Relaxed structures from a DFT study of interstitial H in amorphous In-Ga-Zn oxide (In:Ga:Zn = 1:2:1)

They can include metastable forms and reference structures, such as a clean host or a free molecule. Learned potentials proposed many of the starting structures, and made any amorphous part.

A periodic cell (Ga36HIn18O99Zn18, charge +1), relaxed in HSE06:
172
Lattice="13.0226 0 0 0 13.0226 0 0 0 13.0226" pbc="T T T"
O 10.934 12.891 0.128
Zn 6.872 1.737 0.233
O 0.841 12.1 0.222
In 8.872 12.673 0.337
O 6.37 9.278 0.363
O 2.048 6.472 0.459
Ga 5.946 7.463 0.491
Zn 9.011 6.868 0.635
O 4.032 11.187 0.836
O 10.806 2.809 0.858
O 7.31 3.573 0.964
Ga 10.912 9.141 0.997
O 6.127 12.985 0.988
Zn 2.171 10.968 1.116
O 1.399 9.248 1.327
O 9.876 5.367 1.612
O 11.895 7.658 1.603
O 9.239 8.563 1.622
In 12.323 12.164 1.601
O 8.572 1.193 1.73
O 4.537 2.374 1.655
In 5.865 10.791 1.813
In 5.459 4.464 2.034
In 9.114 3.261 2.136
O 5.708 6.644 2.145
O 11.494 10.429 2.114
In 1.597 5.553 2.229
O 8.158 11.47 2.188
Zn 12.406 2.883 2.294
O 12.75 4.783 2.417
Ga 11.441 6.052 2.353
O 1.355 2.248 2.634
Zn 5.072 0.632 2.652
O 3.285 4.539 2.658
Zn 0.273 8.537 2.719
O 12.222 0.826 2.944
Ga 3.116 2.729 2.901
Ga 8.506 9.694 2.862
Ga 8.159 0.091 3.143
O 6.738 9.265 3.111
O 1.01 11.882 3.05
Ga 1.06 0.696 3.58
O 10.723 3.05 3.589
O 1.194 7.01 3.58
Ga 5.673 7.842 3.591
O 5.148 11.742 3.554
O 3.536 1.193 3.833
O 4.069 8.726 3.754
O 6.694 0.845 3.908
O 8.137 3.905 3.901
O 5.34 3.777 3.99
O 9.636 0.094 4.232
O 11.09 6.408 4.198
Ga 10.988 1.357 4.274
Zn 3.755 10.606 4.343
O 9.487 9.744 4.401
O 12.582 9.138 4.498
Ga 0.365 10.826 4.49
Zn 10.787 8.371 4.657
In 9.726 4.845 4.835
In 2.622 7.781 4.907
O 5.933 6.716 5.006
In 6.796 2.719 5.071
O 1.987 10.178 5.117
Ga 4.948 5.149 5.166
Ga 5.895 12.445 5.194
Zn 12.886 6.029 5.277
O 1.289 0.667 5.389
O 0.616 4.238 5.51
O 3.261 5.677 5.539
In 9.807 11.481 5.464
O 12.159 11.653 5.577
O 7.472 11.676 5.758
In 3.325 0.883 5.909
O 11.736 1.315 5.91
O 4.077 11.881 5.965
O 8.922 6.319 6.139
O 1.05 7.296 6.217
O 5.574 0.999 6.258
Zn 12.247 3.155 6.315
O 10.341 3.641 6.318
Ga 2.213 4.347 6.361
O 6 4.413 6.535
Ga 12.936 0.02 6.619
O 7.975 2.064 6.634
O 3.289 2.865 6.605
Zn 7.073 6.173 6.583
Zn 12.872 8.793 6.599
O 3.596 8.644 6.656
O 10.878 8.627 6.868
O 11.77 6.011 7.076
In 2.685 10.636 7.151
Ga 10.214 6.862 7.33
Zn 7.169 10.925 7.526
O 10.154 11.546 7.483
Ga 9.349 2.886 7.583
O 1.428 12.335 7.58
Ga 6.891 0.962 7.681
Zn 4.85 3.306 7.73
Ga 4.972 8.412 7.851
In 2.083 7.341 8.002
O 6.46 7.355 8.029
O 1.091 9.397 8.008
O 8.387 9.488 8.015
O 2.021 5.121 8.077
O 5.436 10.182 8.141
O 12.456 3.287 8.196
Ga 10.177 9.827 8.158
O 12.233 0.339 8.436
In 12.828 5.224 8.724
O 7.255 12.506 8.659
Ga 10.468 12.966 8.698
O 9.403 1.437 8.752
O 6.016 2.094 8.776
O 9.074 4.026 9.011
O 9.225 6.915 8.99
O 3.803 7.667 9.042
Ga 7.774 8.111 9.031
O 3.022 11.211 9.301
O 0.602 7.046 9.434
Ga 1.289 12.101 9.407
O 4.081 3.548 9.574
In 12.815 2.032 9.709
O 10.92 9.318 9.749
Ga 2.586 4.535 9.797
Ga 4.689 10.69 9.768
Ga 9.619 5.415 10.08
In 0.573 9.009 10.107
O 11.409 5.661 10.171
O 9.987 12.126 10.235
O 0.977 3.791 10.326
O 1.203 0.617 10.446
Ga 5.519 2.754 10.378
O 0.158 11.009 10.365
Zn 8.04 12.526 10.406
In 8.965 2.591 10.595
O 5.221 9.114 10.652
O 7.988 8.809 10.751
O 6.988 3.644 10.937
O 3.075 5.927 10.853
Ga 3.819 7.795 10.885
O 11.06 2.142 10.952
Zn 11.396 11.126 11.039
Ga 9.841 8.697 11.115
O 5.698 11.585 11.069
O 2.336 8.797 11.386
O 9.179 4.539 11.695
Ga 12.003 6.598 11.654
Ga 6.614 9.863 11.657
O 8.174 1.002 11.814
O 5.243 1.78 11.936
O 10.193 7.162 12.027
O 12.858 8.165 11.964
O 8.095 11.154 12.109
H 8.931 10.62 12.166
Ga 1.3 0.56 12.303
Zn 0.724 3.847 12.268
Ga 7.067 4.663 12.438
O 10.423 9.957 12.384
O 4.465 7.208 12.536
In 4.672 12.669 12.524
Ga 11.393 1.587 12.649
Ga 3.483 5.553 12.603
O 12.431 5.181 12.706
O 3.018 0.871 12.779
O 0.18 1.944 12.769
O 2.597 3.853 12.8
O 7.332 6.438 12.83
Zn 10.675 4.489 12.903
Ga 1.486 8.144 12.904
Ga 3.851 2.56 12.959
O 5.104 4.568 12.971

A periodic cell (Ga36HIn18O99Zn18, charge +1), relaxed in r2SCAN:
172
Lattice="13.0226 0 0 0 13.0226 0 0 0 13.0226" pbc="T T T"
O 11.027 12.951 0.133
O 0.897 12.148 0.231
Zn 7.073 1.554 0.316
O 2.081 6.53 0.438
O 6.533 9.184 0.453
Ga 6.014 7.409 0.575
Zn 9.017 6.884 0.716
O 4.078 11.1 0.728
O 10.904 2.887 0.856
O 7.336 3.566 0.937
Ga 10.898 9.165 1.048
O 6.024 13 1.032
Zn 2.222 10.993 1.094
O 1.437 9.294 1.387
O 8.629 1.222 1.562
O 9.905 5.379 1.635
O 11.948 7.684 1.577
In 12.351 12.197 1.62
O 4.567 2.433 1.718
O 9.285 8.541 1.758
In 5.947 10.825 1.768
In 9.14 3.223 2.09
In 5.553 4.429 2.067
In 1.614 5.561 2.191
O 5.751 6.591 2.208
O 11.624 10.403 2.152
O 8.069 11.361 2.207
Zn 12.425 2.914 2.318
O 12.761 4.805 2.447
Ga 11.473 6.094 2.35
Zn 5.033 0.647 2.642
O 1.375 2.326 2.592
O 3.324 4.607 2.695
Zn 0.259 8.598 2.741
Ga 8.229 0.056 2.884
Ga 3.139 2.792 2.934
O 12.259 0.88 2.955
Ga 8.472 9.688 2.958
O 1.032 11.922 3.082
O 6.713 9.239 3.205
Ga 1.144 0.755 3.55
O 5.109 11.73 3.517
O 10.714 3.067 3.602
O 1.147 7.009 3.56
Ga 5.673 7.81 3.642
O 4.057 8.692 3.74
O 6.761 0.788 3.814
O 3.443 1.163 3.819
O 8.1 3.94 3.83
O 5.298 3.712 4.031
O 9.643 0.083 4.127
O 11.109 6.443 4.203
Ga 10.984 1.358 4.266
Zn 3.744 10.592 4.278
O 12.569 9.145 4.544
O 9.49 9.783 4.484
Ga 0.349 10.838 4.494
Zn 10.766 8.386 4.65
In 9.722 4.849 4.767
In 2.617 7.733 4.868
In 6.842 2.663 4.974
O 5.927 6.679 5.059
O 1.995 10.175 5.076
Ga 5.924 12.46 5.091
Ga 4.954 5.101 5.204
Zn 12.904 6.008 5.234
O 1.214 0.819 5.379
O 0.626 4.212 5.521
In 9.846 11.566 5.496
O 3.266 5.644 5.559
O 12.152 11.677 5.612
O 7.478 11.714 5.784
In 3.266 0.831 5.941
O 11.614 1.313 5.978
O 4.102 11.872 5.955
O 8.923 6.329 6.099
O 5.607 1.022 6.181
O 1.069 7.25 6.199
Zn 12.265 3.151 6.329
O 10.396 3.735 6.313
Ga 2.227 4.308 6.371
Ga 12.941 0.082 6.603
O 8.063 2.073 6.564
O 3.303 2.822 6.632
O 6.02 4.372 6.578
Zn 7.093 6.115 6.604
O 3.609 8.576 6.644
Zn 12.841 8.709 6.596
O 10.849 8.644 6.902
O 11.833 6.062 7.092
In 2.665 10.6 7.096
Ga 10.23 6.838 7.293
Zn 7.051 10.745 7.341
Ga 6.911 1.036 7.547
Ga 9.475 2.838 7.538
O 1.515 12.428 7.49
O 10.069 11.614 7.606
Zn 4.872 3.263 7.744
Ga 4.984 8.42 7.846
O 1.068 9.368 7.935
In 2.155 7.317 7.966
O 6.451 7.337 8.037
O 2.081 5.114 8.081
O 8.344 9.507 8.073
O 12.416 3.296 8.236
Ga 10.149 9.837 8.181
O 5.415 10.2 8.156
H 8.332 12.381 8.412
O 12.353 0.32 8.49
O 7.373 12.499 8.542
O 9.432 1.371 8.699
O 6.056 1.966 8.827
In 12.864 5.252 8.763
O 9.227 6.856 8.931
Ga 10.602 12.994 8.86
O 9.157 3.986 8.961
Ga 7.808 8.046 9.023
O 3.806 7.862 9.121
O 2.879 11.034 9.223
Ga 1.309 12.173 9.328
O 0.729 7.041 9.472
O 4.108 3.512 9.563
Ga 4.593 10.808 9.743
In 12.896 2.085 9.782
Ga 2.655 4.575 9.813
O 10.853 9.354 9.806
Ga 9.664 5.384 10.035
In 0.799 9.031 10.076
O 11.426 5.787 10.192
O 1.011 3.885 10.337
O 0.286 11.008 10.318
O 1.318 0.649 10.431
Ga 5.545 2.752 10.408
O 10.199 12.154 10.427
In 8.956 2.581 10.541
Zn 6.997 12.798 10.518
O 5.123 12.349 10.568
O 7.008 3.734 10.84
O 3.206 5.971 10.834
O 7.996 8.613 10.792
O 5.196 9.412 10.818
O 11.045 2.12 10.921
Ga 3.893 7.9 10.954
Zn 11.59 10.967 10.994
Ga 9.807 8.8 11.226
O 2.415 8.871 11.48
O 8.112 0.976 11.637
O 9.23 4.553 11.668
Ga 12.02 6.716 11.692
Ga 6.761 9.679 11.73
O 7.505 11.336 11.779
O 12.904 8.289 11.936
O 5.321 1.85 12.002
O 10.269 7.329 12.198
Ga 1.353 0.615 12.305
Zn 0.76 3.943 12.295
Ga 7.089 4.636 12.422
In 9.269 12.227 12.356
O 10.364 10.133 12.467
In 4.598 12.728 12.536
Ga 11.421 1.647 12.647
O 0.211 2.02 12.63
Ga 3.532 5.607 12.606
O 4.556 7.251 12.556
O 12.463 5.275 12.72
O 2.621 3.925 12.825
O 3.018 1 12.894
Zn 10.704 4.562 12.901
O 7.384 6.403 12.866
Ga 3.937 2.666 13.001
O 5.122 4.578 12.979
Ga 1.492 8.211 12.951

A periodic cell (Ga36HIn18O99Zn18, charge +1), relaxed in HSE06:
172
Lattice="13.0226 0 0 0 13.0226 0 0 0 13.0226" pbc="T T T"
O 11.006 12.958 0.14
O 0.89 12.158 0.236
Zn 7.091 1.557 0.325
O 6.506 9.197 0.446
O 2.107 6.53 0.455
Ga 6.01 7.415 0.572
Zn 9.024 6.881 0.725
O 4.085 11.123 0.736
O 10.893 2.884 0.86
O 7.331 3.58 0.953
O 6.027 13.006 1.028
Ga 10.882 9.169 1.053
Zn 2.223 10.976 1.051
O 1.431 9.288 1.361
O 8.619 1.251 1.602
O 9.918 5.38 1.64
O 11.926 7.69 1.591
In 12.341 12.188 1.605
O 4.547 2.434 1.701
O 9.268 8.556 1.753
In 5.942 10.833 1.778
In 9.14 3.237 2.104
In 5.518 4.433 2.054
O 11.608 10.412 2.138
In 1.634 5.581 2.207
O 5.716 6.597 2.198
O 8.045 11.368 2.245
Zn 12.418 2.927 2.322
O 12.785 4.82 2.422
Ga 11.482 6.091 2.36
Zn 5.054 0.66 2.649
O 1.355 2.283 2.609
O 3.303 4.573 2.701
Zn 0.263 8.594 2.73
Ga 8.23 0.063 2.899
O 12.229 0.858 2.944
Ga 3.11 2.762 2.908
Ga 8.459 9.691 2.966
O 0.995 11.914 3.087
O 6.705 9.23 3.19
O 5.117 11.729 3.527
Ga 1.072 0.73 3.562
O 10.733 3.07 3.6
O 1.176 7.028 3.555
Ga 5.664 7.81 3.635
O 6.767 0.796 3.829
O 3.498 1.192 3.827
O 4.054 8.691 3.764
O 8.146 3.926 3.86
O 5.351 3.749 4.015
O 9.633 0.09 4.152
O 11.112 6.43 4.208
Ga 10.977 1.361 4.262
Zn 3.752 10.591 4.305
O 12.573 9.146 4.54
O 9.487 9.784 4.484
Ga 0.343 10.839 4.504
Zn 10.774 8.392 4.655
In 9.738 4.848 4.792
In 2.622 7.735 4.882
In 6.852 2.67 4.965
O 5.932 6.687 5.05
O 1.987 10.186 5.09
Ga 5.932 12.46 5.091
Ga 4.966 5.109 5.199
Zn 12.903 6.002 5.261
O 1.242 0.768 5.378
O 0.63 4.212 5.533
O 3.274 5.64 5.546
In 9.842 11.561 5.489
O 12.14 11.672 5.613
O 7.471 11.705 5.786
In 3.289 0.847 5.907
O 11.658 1.315 5.946
O 4.091 11.884 5.963
O 8.931 6.319 6.11
O 5.601 1.018 6.174
O 1.077 7.252 6.201
Zn 12.263 3.15 6.347
O 10.383 3.702 6.316
Ga 2.235 4.312 6.369
Ga 12.942 0.067 6.604
O 8.027 2.089 6.581
O 3.295 2.818 6.636
O 6.011 4.384 6.578
Zn 7.09 6.13 6.599
Zn 12.855 8.715 6.603
O 3.607 8.584 6.654
O 10.856 8.639 6.91
O 11.824 6.053 7.099
In 2.654 10.612 7.097
Ga 10.231 6.841 7.302
Zn 7.063 10.75 7.356
Ga 6.874 1.047 7.55
Ga 9.442 2.84 7.547
O 1.475 12.392 7.508
O 10.064 11.607 7.591
Zn 4.86 3.282 7.748
Ga 4.982 8.431 7.854
O 1.089 9.357 7.945
In 2.165 7.316 7.96
O 6.452 7.353 8.035
O 2.091 5.121 8.074
O 8.346 9.499 8.077
O 12.437 3.311 8.246
Ga 10.143 9.836 8.175
O 5.421 10.203 8.164
H 8.321 12.435 8.409
O 12.332 0.346 8.471
O 7.365 12.52 8.537
O 9.427 1.37 8.703
O 6.027 1.97 8.831
In 12.868 5.258 8.761
Ga 10.595 12.995 8.837
O 9.221 6.845 8.931
O 9.153 3.977 8.974
Ga 7.81 8.041 9.026
O 3.813 7.844 9.117
O 2.896 11.053 9.214
Ga 1.315 12.157 9.339
O 0.736 7.04 9.445
O 4.125 3.552 9.572
Ga 4.599 10.813 9.745
In 12.885 2.081 9.769
Ga 2.651 4.582 9.808
O 10.827 9.346 9.802
Ga 9.671 5.379 10.033
In 0.826 9.011 10.074
O 11.426 5.803 10.174
O 1.021 3.867 10.325
O 0.3 10.976 10.311
O 1.278 0.636 10.432
Ga 5.551 2.772 10.409
O 10.233 12.148 10.405
Zn 6.996 12.8 10.525
In 8.972 2.585 10.555
O 5.132 12.333 10.599
O 3.18 5.979 10.835
O 7.99 8.605 10.794
O 5.2 9.414 10.81
O 11.053 2.115 10.928
O 7.02 3.731 10.862
Ga 3.901 7.897 10.947
Zn 11.597 10.926 10.965
Ga 9.796 8.793 11.228
O 2.424 8.862 11.477
O 8.131 0.975 11.636
O 9.25 4.548 11.659
Ga 12.011 6.71 11.685
Ga 6.76 9.683 11.727
O 7.54 11.323 11.753
O 12.925 8.261 11.916
O 5.319 1.86 11.992
O 10.271 7.329 12.197
Ga 1.342 0.618 12.303
Zn 0.766 3.934 12.279
In 9.298 12.221 12.298
Ga 7.076 4.639 12.44
O 4.575 7.235 12.528
O 10.37 10.121 12.457
In 4.601 12.74 12.547
O 0.207 2.017 12.647
Ga 3.533 5.606 12.594
Ga 11.421 1.648 12.655
O 12.464 5.267 12.694
O 2.629 3.925 12.81
O 3.017 0.998 12.853
Zn 10.709 4.559 12.91
O 7.384 6.4 12.887
Ga 1.498 8.192 12.941
Ga 3.932 2.66 12.984
O 5.12 4.584 12.98

A periodic cell (Ga36HIn18O99Zn18, charge +1), relaxed in r2SCAN:
172
Lattice="13.0226 0 0 0 13.0226 0 0 0 13.0226" pbc="T T T"
Ga 3.889 2.624 0.002
O 0.647 12.036 0.054
O 11.054 12.936 0.073
Zn 7.042 1.532 0.276
O 6.501 9.196 0.434
O 2.099 6.523 0.458
Zn 9.046 6.912 0.638
Ga 6.027 7.408 0.579
O 3.978 11.129 0.823
O 10.882 2.902 0.877
O 7.326 3.559 0.932
O 6 12.975 1.031
Ga 10.915 9.21 1.115
Zn 2.123 11.025 1.221
O 1.383 9.293 1.394
O 8.623 1.205 1.503
O 9.887 5.402 1.605
O 11.937 7.707 1.606
O 4.56 2.408 1.725
O 9.272 8.565 1.71
In 12.287 12.263 1.715
In 5.911 10.809 1.78
In 9.113 3.211 2.082
In 5.574 4.409 2.075
In 1.612 5.504 2.176
O 5.781 6.572 2.205
O 11.583 10.468 2.234
O 8.032 11.35 2.219
Zn 12.433 2.924 2.332
Ga 11.445 6.1 2.346
O 12.738 4.813 2.431
O 1.405 2.387 2.636
Zn 5.026 0.621 2.653
O 3.357 4.628 2.697
Ga 8.206 0.058 2.839
Zn 0.303 8.517 2.776
Ga 8.452 9.677 2.944
O 12.295 0.924 2.978
Ga 3.186 2.816 2.98
O 1.081 11.947 2.983
O 6.698 9.213 3.18
O 5.115 11.718 3.55
Ga 1.236 0.784 3.558
O 10.69 3.069 3.596
O 1.175 6.944 3.569
Ga 5.676 7.783 3.642
O 4.059 8.667 3.742
O 6.761 0.781 3.803
O 3.409 1.133 3.813
O 8.062 3.913 3.822
O 5.268 3.654 4.039
O 9.644 0.095 4.061
O 11.092 6.424 4.201
Ga 10.975 1.367 4.272
Zn 3.761 10.567 4.308
Ga 0.353 10.824 4.44
O 12.586 9.114 4.533
O 9.479 9.764 4.462
Zn 10.766 8.381 4.644
In 9.688 4.827 4.756
In 2.648 7.678 4.873
In 6.834 2.628 5.018
O 1.989 10.179 5.048
O 5.921 6.65 5.056
Ga 5.96 12.44 5.109
Ga 4.957 5.067 5.203
Zn 12.908 5.977 5.212
O 1.239 0.781 5.387
In 9.726 11.586 5.449
O 0.637 4.184 5.5
O 12.143 11.708 5.477
O 3.274 5.612 5.581
O 7.491 11.665 5.789
In 3.299 0.808 5.952
O 11.615 1.318 5.97
O 4.086 11.846 5.983
O 8.895 6.292 6.1
O 5.621 0.997 6.184
O 1.084 7.208 6.188
Zn 12.252 3.159 6.307
O 10.379 3.728 6.305
Ga 2.224 4.274 6.378
Ga 12.913 0.045 6.558
O 8.069 2.031 6.59
O 3.316 2.801 6.628
O 6.027 4.359 6.576
Zn 7.067 6.117 6.635
O 3.612 8.553 6.649
Zn 12.862 8.671 6.561
O 10.854 8.564 6.831
O 11.848 6.025 7.08
In 2.652 10.577 7.106
Ga 10.229 6.764 7.269
Ga 9.479 2.814 7.541
Zn 7.084 10.922 7.543
O 10.182 11.557 7.513
O 1.458 12.351 7.481
Ga 6.938 0.966 7.609
Zn 4.883 3.247 7.752
Ga 4.99 8.449 7.871
O 1.059 9.33 7.913
In 2.169 7.273 7.951
O 8.322 9.48 8.016
Ga 10.104 9.797 7.993
O 2.072 5.077 8.091
O 6.445 7.341 8.086
O 12.42 3.295 8.208
O 5.344 10.24 8.17
O 12.318 0.251 8.463
O 7.342 12.523 8.579
O 9.537 1.391 8.739
O 6.083 2.037 8.81
In 12.878 5.24 8.762
O 9.148 3.997 8.948
O 9.255 6.867 8.922
Ga 10.524 12.878 8.853
Ga 7.835 8.053 9.036
O 3.788 7.866 9.13
O 2.722 10.934 9.319
Ga 1.076 12.106 9.278
O 0.752 7.035 9.474
O 4.082 3.476 9.576
In 12.809 2.043 9.728
O 10.857 9.369 9.675
Ga 2.636 4.537 9.832
H 11.573 10.054 9.849
Ga 4.492 10.781 9.767
Ga 9.672 5.387 10.029
In 0.96 9.037 10.078
O 11.44 5.776 10.178
O 12.996 10.874 10.177
O 0.996 3.816 10.341
Ga 5.53 2.726 10.415
Zn 6.94 12.747 10.416
O 1.127 0.538 10.465
In 8.936 2.583 10.521
O 10.435 12.118 10.513
O 5.032 12.304 10.61
O 3.197 5.944 10.844
O 8.101 8.713 10.777
O 5.221 9.375 10.791
O 6.992 3.706 10.87
O 11.047 2.194 10.964
Ga 3.927 7.865 10.961
Ga 9.903 8.939 11.267
O 2.481 8.877 11.533
O 8.071 0.975 11.595
O 9.223 4.571 11.66
Ga 12.05 6.724 11.658
Ga 6.774 9.683 11.711
Zn 12.018 11.529 11.71
O 7.477 11.353 11.767
O 12.964 8.278 11.904
O 5.255 1.821 12.009
O 10.303 7.383 12.131
In 9.241 12.273 12.241
Ga 1.295 0.597 12.318
Zn 0.739 3.92 12.288
Ga 7.077 4.643 12.425
O 10.504 10.194 12.515
Ga 3.538 5.584 12.618
O 4.571 7.22 12.561
In 4.552 12.688 12.562
Ga 11.415 1.688 12.667
O 12.463 5.281 12.705
O 0.208 2.01 12.759
O 2.6 3.908 12.846
O 7.389 6.42 12.831
O 2.944 0.939 12.947
Zn 10.7 4.572 12.89
O 5.119 4.566 12.993
Ga 1.51 8.2 12.969

A periodic cell (Ga36HIn18O99Zn18, charge +1), relaxed in HSE06:
172
Lattice="13.0226 0 0 0 13.0226 0 0 0 13.0226" pbc="T T T"
O 0.636 12.046 0.055
O 11.04 12.933 0.064
Zn 7.059 1.531 0.285
O 6.471 9.207 0.427
O 2.121 6.525 0.47
Zn 9.049 6.906 0.647
Ga 6.014 7.414 0.574
O 3.979 11.15 0.84
O 10.871 2.89 0.879
O 7.32 3.574 0.953
O 5.997 12.979 1.029
Ga 10.901 9.208 1.111
Zn 2.118 11.017 1.212
O 1.38 9.285 1.37
O 8.612 1.231 1.542
O 9.901 5.4 1.609
O 11.917 7.71 1.622
O 4.534 2.407 1.708
O 9.256 8.579 1.7
In 12.272 12.25 1.701
In 5.905 10.817 1.792
In 9.114 3.221 2.098
In 5.534 4.411 2.062
In 1.628 5.533 2.191
O 5.736 6.578 2.194
O 11.563 10.472 2.216
Zn 12.42 2.934 2.339
O 8.009 11.357 2.251
O 12.762 4.828 2.411
Ga 11.453 6.095 2.356
O 1.366 2.332 2.628
Zn 5.036 0.631 2.66
O 3.326 4.586 2.707
Zn 0.305 8.517 2.766
Ga 8.204 0.064 2.854
Ga 3.133 2.779 2.932
Ga 8.442 9.679 2.945
O 12.27 0.886 2.973
O 1.057 11.93 2.983
O 6.692 9.206 3.162
Ga 1.179 0.753 3.567
O 10.715 3.062 3.594
O 1.204 6.968 3.57
Ga 5.669 7.784 3.635
O 5.122 11.719 3.564
O 6.762 0.79 3.814
O 3.425 1.149 3.807
O 4.059 8.668 3.769
O 8.119 3.897 3.855
O 5.331 3.696 4.021
O 9.629 0.099 4.089
O 11.098 6.415 4.206
Ga 10.973 1.359 4.27
Zn 3.771 10.566 4.341
O 12.594 9.122 4.528
O 9.474 9.764 4.458
Ga 0.353 10.832 4.455
Zn 10.778 8.393 4.648
In 9.712 4.826 4.782
In 2.661 7.674 4.891
In 6.848 2.638 5.01
O 5.93 6.661 5.048
O 1.984 10.196 5.068
Ga 5.967 12.447 5.11
Ga 4.976 5.076 5.197
Zn 12.912 5.976 5.241
O 1.26 0.733 5.386
In 9.702 11.578 5.446
O 0.645 4.187 5.513
O 12.138 11.702 5.487
O 3.288 5.61 5.566
O 7.486 11.657 5.788
In 3.316 0.825 5.92
O 11.655 1.321 5.943
O 4.076 11.864 5.997
O 8.91 6.286 6.11
O 5.621 0.999 6.176
O 1.097 7.214 6.193
Zn 12.256 3.154 6.325
O 10.375 3.702 6.313
Ga 2.236 4.281 6.375
Ga 12.909 0.033 6.567
O 8.042 2.048 6.603
O 3.312 2.8 6.629
O 6.023 4.373 6.577
Zn 7.071 6.131 6.628
Zn 12.883 8.685 6.564
O 3.613 8.566 6.66
O 10.866 8.569 6.841
O 11.843 6.021 7.087
In 2.643 10.59 7.109
Ga 10.234 6.776 7.277
O 10.169 11.559 7.501
O 1.418 12.32 7.499
Ga 6.912 0.979 7.613
Ga 9.452 2.82 7.551
Zn 7.095 10.928 7.553
Zn 4.877 3.264 7.753
Ga 4.993 8.456 7.874
O 1.08 9.322 7.931
In 2.178 7.279 7.954
O 8.334 9.483 8.028
Ga 10.109 9.804 7.992
O 2.082 5.087 8.082
O 6.456 7.359 8.079
O 12.442 3.306 8.219
O 5.359 10.236 8.18
O 12.294 0.283 8.449
O 7.321 12.54 8.577
O 9.523 1.397 8.745
O 6.06 2.041 8.814
In 12.88 5.242 8.758
Ga 10.52 12.891 8.834
O 9.257 6.864 8.924
O 9.14 3.995 8.96
Ga 7.842 8.054 9.036
O 3.806 7.835 9.122
O 2.754 10.965 9.301
Ga 1.108 12.083 9.296
O 0.753 7.027 9.45
O 4.099 3.517 9.583
In 12.802 2.037 9.718
O 10.85 9.373 9.675
Ga 2.632 4.544 9.822
Ga 4.509 10.788 9.766
H 11.56 10.051 9.853
Ga 9.678 5.384 10.027
In 0.935 9.006 10.079
O 11.441 5.787 10.163
O 13.019 10.856 10.18
O 1.007 3.799 10.327
Ga 5.535 2.747 10.415
Zn 6.938 12.752 10.42
O 1.104 0.526 10.461
In 8.947 2.59 10.532
O 10.458 12.112 10.486
O 5.044 12.287 10.645
O 3.167 5.951 10.844
O 8.097 8.704 10.779
O 5.221 9.378 10.787
O 7.002 3.702 10.893
Ga 3.926 7.867 10.948
O 11.05 2.181 10.963
Ga 9.897 8.93 11.266
O 2.471 8.867 11.51
O 8.091 0.975 11.598
O 9.239 4.57 11.652
Ga 12.037 6.708 11.661
Ga 6.772 9.685 11.709
O 7.512 11.338 11.742
Zn 12.03 11.518 11.701
O 12.974 8.243 11.896
O 5.252 1.829 11.997
O 10.304 7.382 12.133
In 9.263 12.269 12.182
Ga 1.286 0.598 12.309
Zn 0.746 3.91 12.269
Ga 7.064 4.644 12.444
O 4.581 7.209 12.531
O 10.512 10.182 12.501
Ga 3.536 5.583 12.603
In 4.55 12.693 12.576
Ga 11.412 1.683 12.668
O 0.201 2.003 12.748
O 12.461 5.264 12.686
O 2.609 3.905 12.83
O 2.943 0.936 12.909
Zn 10.701 4.561 12.901
O 7.384 6.416 12.855
Ga 3.885 2.617 13.004
O 5.115 4.573 12.994
Ga 1.518 8.186 12.956
